Relaxed structures from a DFT study of gaseous SbEt3; name: triethylantimony

They can include metastable forms and fragments. An ion may have rearranged or come apart. Learned potentials proposed many of the starting structures.

The neutral form of SbEt3 (6 C, 15 H and 1 Sb atoms, singlet), relaxed in ωB97X-D3(BJ):
22
pbc="F F F"
Sb 0.785 -0.764 -0.811
C -0.14 0.599 1.863
C 0.944 -0.308 1.288
H -1.143 0.157 1.747
H -0.155 1.581 1.364
H 0.014 0.782 2.94
H 0.965 -1.278 1.812
H 1.944 0.132 1.433
C -1.566 -2.539 0.065
C -1.297 -1.295 -0.781
H -1.29 -2.375 1.12
H -2.631 -2.827 0.046
H -0.984 -3.404 -0.294
H -1.604 -1.459 -1.826
H -1.872 -0.431 -0.412
C 1.688 2.149 -1.196
C 0.476 1.259 -1.468
H 2.597 1.753 -1.68
H 1.537 3.175 -1.57
H 1.9 2.221 -0.116
H -0.425 1.653 -0.974
H 0.256 1.218 -2.547

The cation of SbEt3 (6 C, 15 H and 1 Sb atoms, charge +1, doublet), relaxed in ωB97X-D3(BJ):
22
pbc="F F F"
Sb 0.315 -0.571 -0.792
C 0.347 0.535 1.986
C 1.164 -0.45 1.144
H -0.7 0.212 2.103
H 0.352 1.55 1.559
H 0.783 0.602 2.995
H 1.164 -1.466 1.562
H 2.21 -0.136 1.022
C -1.825 -2.433 0.332
C -1.693 -1.212 -0.574
H -1.43 -2.244 1.342
H -2.887 -2.701 0.441
H -1.306 -3.31 -0.083
H -2.085 -1.391 -1.586
H -2.214 -0.327 -0.17
C 1.709 2.052 -1.494
C 0.347 1.376 -1.629
H 2.492 1.509 -2.045
H 1.66 3.07 -1.91
H 2.024 2.141 -0.443
H -0.449 1.914 -1.085
H 0.023 1.281 -2.675
